Relaxed surfaces of HgSb4Ga4Te (Pmn21)

Miller indices refer to the conventional cell with roughly a = 4.3 Å, b = 21.9 Å, c = 6.1 Å. A slab's termination, or an adsorbate's site, needn't be the most stable one. Unless it was free, the lattice is the bulk crystal's, which may come from another functional.

A (010) slab (16 Ga, 4 Hg, 16 Sb and 4 Te atoms), relaxed in r2SCAN+rVV10 with the first 20 atoms held:
40
Lattice="4.3065 0 0 0 6.1211 0 0 0 55.4311" pbc="T T F"
Ga 0 0.023 17.888
Sb 2.153 4.626 17.93
Sb 0 1.567 20.01
Ga 2.153 3.084 20.06
Ga 0 0.024 22.126
Sb 2.153 4.639 22.181
Sb 0 1.559 24.233
Ga 2.153 3.031 24.253
Hg 0 6.054 26.372
Te 2.153 4.279 26.554
Te 0 1.218 28.878
Hg 2.153 2.994 29.059
Sb 2.153 4.62 31.198
Ga 0 6.091 31.178
Sb 0 1.579 33.25
Ga 2.153 3.085 33.305
Ga 0 0.023 35.371
Sb 2.153 4.628 35.421
Sb 0 1.565 37.501
Ga 2.153 3.083 37.544
Te 0 1.04 6.777
Hg 2.153 2.634 7.573
Ga 0 0.01 9.205
Sb 2.153 4.636 9.364
Sb 0 1.567 11.377
Ga 2.153 3.097 11.498
Ga 0 0.034 13.547
Sb 2.153 4.625 13.636
Sb 0 1.554 15.723
Ga 2.153 3.087 15.782
Ga 0 0.027 39.649
Sb 2.153 4.615 39.708
Sb 0 1.565 41.795
Ga 2.153 3.095 41.884
Ga 0 0.036 43.934
Sb 2.153 4.627 44.054
Sb 0 1.575 46.067
Ga 2.153 3.071 46.226
Hg 0 5.694 47.858
Te 2.153 4.101 48.654
